Relaxed structures from a DFT study of Al(Me-amd)(C2H5) adsorbed on Al/Co-terminated CoAl(110)

They can include metastable forms and reference structures, such as a clean host or a free molecule. Learned potentials proposed many of the starting structures, and made any amorphous part.

A slab (Al33C6Co32H14N2), relaxed in rev-vdW-DF2 with the first 32 atoms held:
87
Lattice="9.8332 0 0 -3.2777 9.2708 0 0 0 25" pbc="T T F"
Al 0 0 6
Co 2.458 0 6
Al 4.917 0 6
Co 7.375 0 6
Co -0.819 2.318 6
Al 1.639 2.318 6
Co 4.097 2.318 6
Al 6.555 2.318 6
Al -1.639 4.635 6
Co 0.819 4.635 6
Al 3.278 4.635 6
Co 5.736 4.635 6
Co -2.458 6.953 6
Al 0 6.953 6
Co 2.458 6.953 6
Al 4.917 6.953 6
Co 0.819 1.159 8.007
Al 3.278 1.159 8.007
Co 5.736 1.159 8.007
Al 8.194 1.159 8.007
Al 0 3.477 8.007
Co 2.458 3.477 8.007
Al 4.917 3.477 8.007
Co 7.375 3.477 8.007
Co -0.819 5.794 8.007
Al 1.639 5.794 8.007
Co 4.097 5.794 8.007
Al 6.555 5.794 8.007
Al -1.639 8.112 8.007
Co 0.819 8.112 8.007
Al 3.278 8.112 8.007
Co 5.736 8.112 8.007
Al 0.01 0.014 10.014
Co 2.455 0.006 9.996
Al 4.912 0.012 10.042
Co 7.38 0.015 10.017
Al 1.636 2.32 10.022
Co 4.11 2.309 10.014
Al 6.556 2.309 10.03
Co 8.996 2.309 10.031
Al -1.626 4.643 10.014
Co 0.828 4.636 9.993
Al 3.279 4.641 10.034
Co 5.741 4.633 9.995
Co 2.445 6.946 9.973
Al 4.908 6.942 10.004
Al -0.009 6.954 9.993
Co 7.368 6.962 9.985
Co 7.363 3.506 11.926
Co -0.79 5.833 11.931
Co 0.757 8.069 11.924
Co 5.727 8.102 11.92
Co 0.806 1.18 11.956
Co 2.446 3.473 11.957
Co 4.114 5.847 12.001
Al 3.204 8.098 11.976
Al 3.269 1.145 12.125
Co 5.739 1.252 12.062
Al 0.001 3.496 12.106
Al 4.864 3.544 12.087
Al 6.581 5.812 12.067
Al 1.658 5.784 12.152
Al -1.683 8.125 12.157
Al 8.213 1.044 12.309
N 6.884 1.282 13.85
H 7.592 3.298 13.855
Al 4.986 7.461 14.001
C 7.018 2.594 14.514
C 6.202 0.348 14.617
N 3.343 8.362 14.694
H 6.063 3.08 14.762
H 7.565 5.767 14.902
H 1.498 7.325 14.969
H 4.629 1.757 15.104
H 4.207 0.06 15.367
C 5.021 0.792 15.441
H 7.633 2.499 15.43
H 2.96 6.402 15.352
H -1.961 7.414 15.443
C 2.502 7.399 15.421
C 7.294 6.505 15.677
C 5.786 6.786 15.704
H 5.242 5.866 15.991
H 5.304 0.87 16.506
H 5.554 7.526 16.492
H 2.409 7.667 16.486
H 7.666 6.116 16.641

A slab (Al33C6Co32H14N2), relaxed in rev-vdW-DF2 with the first 32 atoms held:
87
Lattice="9.8332 0 0 -3.2777 9.2708 0 0 0 25" pbc="T T F"
Al 0 0 6
Co 2.458 0 6
Al 4.917 0 6
Co 7.375 0 6
Co -0.819 2.318 6
Al 1.639 2.318 6
Co 4.097 2.318 6
Al 6.555 2.318 6
Al -1.639 4.635 6
Co 0.819 4.635 6
Al 3.278 4.635 6
Co 5.736 4.635 6
Co -2.458 6.953 6
Al 0 6.953 6
Co 2.458 6.953 6
Al 4.917 6.953 6
Co 0.819 1.159 8.007
Al 3.278 1.159 8.007
Co 5.736 1.159 8.007
Al 8.194 1.159 8.007
Al 0 3.477 8.007
Co 2.458 3.477 8.007
Al 4.917 3.477 8.007
Co 7.375 3.477 8.007
Co -0.819 5.794 8.007
Al 1.639 5.794 8.007
Co 4.097 5.794 8.007
Al 6.555 5.794 8.007
Al -1.639 8.112 8.007
Co 0.819 8.112 8.007
Al 3.278 8.112 8.007
Co 5.736 8.112 8.007
Co 2.455 0.006 9.987
Al 4.916 0.002 10.008
Co -0.812 2.315 9.989
Al 1.644 2.325 10.017
Co 4.096 2.316 10.001
Al 6.552 2.321 10.019
Co 0.818 4.635 9.994
Al 3.275 4.631 10.015
Co 5.728 4.639 9.988
Al 8.192 4.631 10.007
Co 2.465 6.946 9.984
Al 0.005 6.952 10.012
Co 7.361 6.966 10.011
Co 4.115 9.261 10.011
Al 4.922 6.958 10.06
Al 6.549 9.261 10.06
Co 5.727 1.145 11.942
Co 2.458 3.483 11.948
Co 7.371 3.494 11.937
Co -0.836 5.784 11.925
Co 4.068 5.761 11.948
Co 0.834 8.122 11.925
Co 0.817 1.167 11.977
Al 8.183 1.207 12.076
Al -0.002 3.469 12.143
Al 4.918 3.458 12.143
Al 1.615 5.795 12.132
Al 6.546 5.773 12.072
Al -1.59 8.122 12.076
Al 3.257 8.101 12.065
Al 3.259 1.156 12.157
Co 5.736 8.116 12.18
Al 0.441 0.491 14.187
N 5.795 8.131 14.359
H 3.821 8.759 14.696
H 4.025 6.992 14.781
C 6.846 7.439 14.934
N -1.869 8.129 14.858
H -0.028 3.614 15.026
C 4.5 7.959 15.028
H 0.204 8.303 15.001
H -0.378 6.629 15.084
H 5.779 5.608 15.312
H 8.279 2.788 15.36
H 7.559 5.469 15.353
C -0.601 7.664 15.391
C 6.706 6.115 15.609
C -0.525 2.924 15.732
C 0.231 1.597 15.834
H 4.607 8.04 16.125
H 1.256 1.781 16.207
H -0.601 7.721 16.494
H -0.247 0.941 16.586
H -0.587 3.449 16.702
H 6.705 6.243 16.706

A slab (Al33C6Co32H14N2), relaxed in rev-vdW-DF2 with the first 32 atoms held:
87
Lattice="9.8332 0 0 -3.2777 9.2708 0 0 0 25" pbc="T T F"
Al 0 0 6
Co 2.458 0 6
Al 4.917 0 6
Co 7.375 0 6
Co -0.819 2.318 6
Al 1.639 2.318 6
Co 4.097 2.318 6
Al 6.555 2.318 6
Al -1.639 4.635 6
Co 0.819 4.635 6
Al 3.278 4.635 6
Co 5.736 4.635 6
Co -2.458 6.953 6
Al 0 6.953 6
Co 2.458 6.953 6
Al 4.917 6.953 6
Co 0.819 1.159 8.007
Al 3.278 1.159 8.007
Co 5.736 1.159 8.007
Al 8.194 1.159 8.007
Al 0 3.477 8.007
Co 2.458 3.477 8.007
Al 4.917 3.477 8.007
Co 7.375 3.477 8.007
Co -0.819 5.794 8.007
Al 1.639 5.794 8.007
Co 4.097 5.794 8.007
Al 6.555 5.794 8.007
Al -1.639 8.112 8.007
Co 0.819 8.112 8.007
Al 3.278 8.112 8.007
Co 5.736 8.112 8.007
Al 4.921 0.007 10.017
Al 9.829 0.003 10.019
Al 1.637 2.314 10.007
Co 4.096 2.318 9.994
Al 6.552 2.313 10.015
Co 9.005 2.321 9.988
Co 0.805 4.648 10.011
Al 3.282 4.635 10.012
Co 5.742 4.629 9.984
Co -2.441 6.943 10.011
Co 2.454 6.96 9.987
Al 4.915 6.955 10.008
Co -0.813 9.268 9.989
Co 4.096 9.269 10.001
Al -1.634 4.641 10.06
Al -0.007 6.944 10.06
Co 0.815 1.176 11.937
Co 5.735 1.165 11.948
Co 7.345 3.444 11.948
Co 2.442 3.467 11.926
Co 4.111 5.804 11.925
Co 5.726 8.098 11.942
Co 0.817 8.12 11.977
Al 8.195 1.141 12.143
Al 3.276 1.152 12.142
Al -0.01 3.456 12.072
Al 4.892 3.477 12.132
Al 1.686 5.805 12.076
Al 6.533 5.784 12.064
Al -1.651 8.161 12.075
Co -0.822 5.799 12.18
Al 3.258 8.109 12.158
Al 0.441 7.446 14.189
N -0.773 5.825 14.358
H 7.09 6.468 14.689
H 7.283 4.701 14.786
C 0.272 5.123 14.934
N 1.395 5.805 14.863
H 3.206 1.291 15.021
C 7.764 5.666 15.027
H 3.469 5.962 15.006
H 2.874 4.292 15.085
H -0.805 3.294 15.289
H 1.699 0.44 15.379
H 0.974 3.153 15.377
C 2.659 5.328 15.395
C 0.115 3.8 15.609
C 2.73 0.596 15.736
C 0.233 8.554 15.834
H -1.962 5.754 16.123
H 1.26 8.757 16.194
H 2.659 5.382 16.497
H -0.224 7.892 16.595
H 2.671 1.124 16.704
H 0.084 3.933 16.705

A slab (Al33C6Co32H14N2), relaxed in rev-vdW-DF2 with the first 32 atoms held:
87
Lattice="9.8332 0 0 -3.2777 9.2708 0 0 0 25" pbc="T T F"
Al 0 0 6
Co 2.458 0 6
Al 4.917 0 6
Co 7.375 0 6
Co -0.819 2.318 6
Al 1.639 2.318 6
Co 4.097 2.318 6
Al 6.555 2.318 6
Al -1.639 4.635 6
Co 0.819 4.635 6
Al 3.278 4.635 6
Co 5.736 4.635 6
Co -2.458 6.953 6
Al 0 6.953 6
Co 2.458 6.953 6
Al 4.917 6.953 6
Co 0.819 1.159 8.007
Al 3.278 1.159 8.007
Co 5.736 1.159 8.007
Al 8.194 1.159 8.007
Al 0 3.477 8.007
Co 2.458 3.477 8.007
Al 4.917 3.477 8.007
Co 7.375 3.477 8.007
Co -0.819 5.794 8.007
Al 1.639 5.794 8.007
Co 4.097 5.794 8.007
Al 6.555 5.794 8.007
Al -1.639 8.112 8.007
Co 0.819 8.112 8.007
Al 3.278 8.112 8.007
Co 5.736 8.112 8.007
Al 4.923 0.009 9.996
Co -0.802 2.305 10.017
Co 4.091 2.328 9.988
Al 6.55 2.318 10.012
Co 0.828 4.632 9.98
Al 3.279 4.64 10.011
Co 5.736 4.634 9.999
Al 8.189 4.637 9.998
Al 4.905 6.932 9.984
Co -2.459 6.966 10.017
Al 0.001 6.951 10.015
Co 2.461 6.953 9.989
Co 4.101 9.263 9.975
Al 0.014 0.012 10.07
Co 2.428 0.003 10.066
Al 1.637 2.314 10.056
Co 5.722 1.157 11.935
Co 2.483 3.525 11.946
Co 7.39 3.478 11.928
Co -0.822 5.761 11.91
Co 4.094 5.795 11.937
Co 0.868 8.131 11.9
Co 5.686 8.06 11.914
Al 8.141 1.136 12.048
Al 3.301 1.179 12.054
Al 0.01 3.511 12.055
Al 4.94 3.482 12.141
Al 1.634 5.818 12.128
Al 6.56 5.794 12.146
Co 0.826 1.187 12.243
Al 3.292 8.125 12.153
Al -1.601 8.037 12.261
C 1.54 0.705 14.155
N 0.203 1.127 14.169
N -1.729 8.509 14.184
Al 6.094 8.505 14.16
H 8.579 2.522 14.742
H 3.582 1.082 14.791
H 2.535 2.516 14.804
H 0.403 3.172 14.794
C 2.561 1.435 14.996
C -0.209 2.273 14.979
H 0.174 8.027 15.041
H -1.05 6.745 15.057
H 3.297 7.374 15.16
C -0.901 7.828 15.188
H 3.344 9.066 15.677
C 5.261 8.009 15.89
C 3.727 8.058 15.911
H -0.14 2.008 16.049
H 2.352 1.258 16.068
H 5.606 6.988 16.142
H -1.186 8.102 16.218
H 5.676 8.667 16.678
H 3.309 7.768 16.89

A slab (Al33C6Co32H14N2), relaxed in rev-vdW-DF2 with the first 32 atoms held:
87
Lattice="9.8332 0 0 -3.2777 9.2708 0 0 0 25" pbc="T T F"
Al 0 0 6
Co 2.458 0 6
Al 4.917 0 6
Co 7.375 0 6
Co -0.819 2.318 6
Al 1.639 2.318 6
Co 4.097 2.318 6
Al 6.555 2.318 6
Al -1.639 4.635 6
Co 0.819 4.635 6
Al 3.278 4.635 6
Co 5.736 4.635 6
Co -2.458 6.953 6
Al 0 6.953 6
Co 2.458 6.953 6
Al 4.917 6.953 6
Co 0.819 1.159 8.007
Al 3.278 1.159 8.007
Co 5.736 1.159 8.007
Al 8.194 1.159 8.007
Al 0 3.477 8.007
Co 2.458 3.477 8.007
Al 4.917 3.477 8.007
Co 7.375 3.477 8.007
Co -0.819 5.794 8.007
Al 1.639 5.794 8.007
Co 4.097 5.794 8.007
Al 6.555 5.794 8.007
Al -1.639 8.112 8.007
Co 0.819 8.112 8.007
Al 3.278 8.112 8.007
Co 5.736 8.112 8.007
Al 0.006 0.011 10.014
Co 2.455 0.003 9.999
Co -0.82 2.322 9.998
Al 1.644 2.315 10.016
Co 4.119 2.304 10.014
Al 6.557 2.308 10.03
Al -1.629 4.644 10.009
Co 0.824 4.626 9.985
Al 3.277 4.639 10.021
Co 5.741 4.632 9.983
Al -0.011 6.945 9.983
Al 4.908 6.949 10.013
Co 2.458 6.968 10.014
Co 7.364 6.964 9.986
Co 4.078 9.263 10.027
Al 4.916 0.009 10.071
Co 2.452 3.46 11.941
Co 7.39 3.496 11.918
Co -0.801 5.826 11.929
Co 0.703 8.055 11.913
Co 5.7 8.11 11.94
Co 0.83 1.18 11.953
Co 4.118 5.842 11.977
Al 3.282 1.143 12.128
Al 8.239 1.121 12.081
Co 5.769 1.248 12.114
Al 0.001 3.502 12.137
Al 4.875 3.546 12.067
Al 1.649 5.761 12.088
Al 6.584 5.799 12.057
Al -1.715 8.113 12.175
Al 3.141 8.126 12.22
H 6.983 3.198 13.947
Al 4.94 7.235 13.954
N 6.265 1.212 14.061
N 3.026 8.165 14.31
H 2.465 6.153 14.588
C 6.499 2.525 14.687
C 6.253 0.16 14.858
H 5.548 3.001 14.985
H 7.306 5.516 15.119
C 2.301 7.125 15.079
H 1.216 7.323 15.08
H 7.185 2.477 15.545
H -2.11 7.18 15.516
C 7.074 6.34 15.815
C 5.59 6.732 15.769
H 4.966 5.893 16.13
H 2.664 7.036 16.113
C 6.123 0.276 16.356
H 5.404 7.568 16.47
H 1.839 9.205 16.65
H 6.237 1.297 16.722
H 7.392 6.019 16.822
H 3.57 8.9 16.869
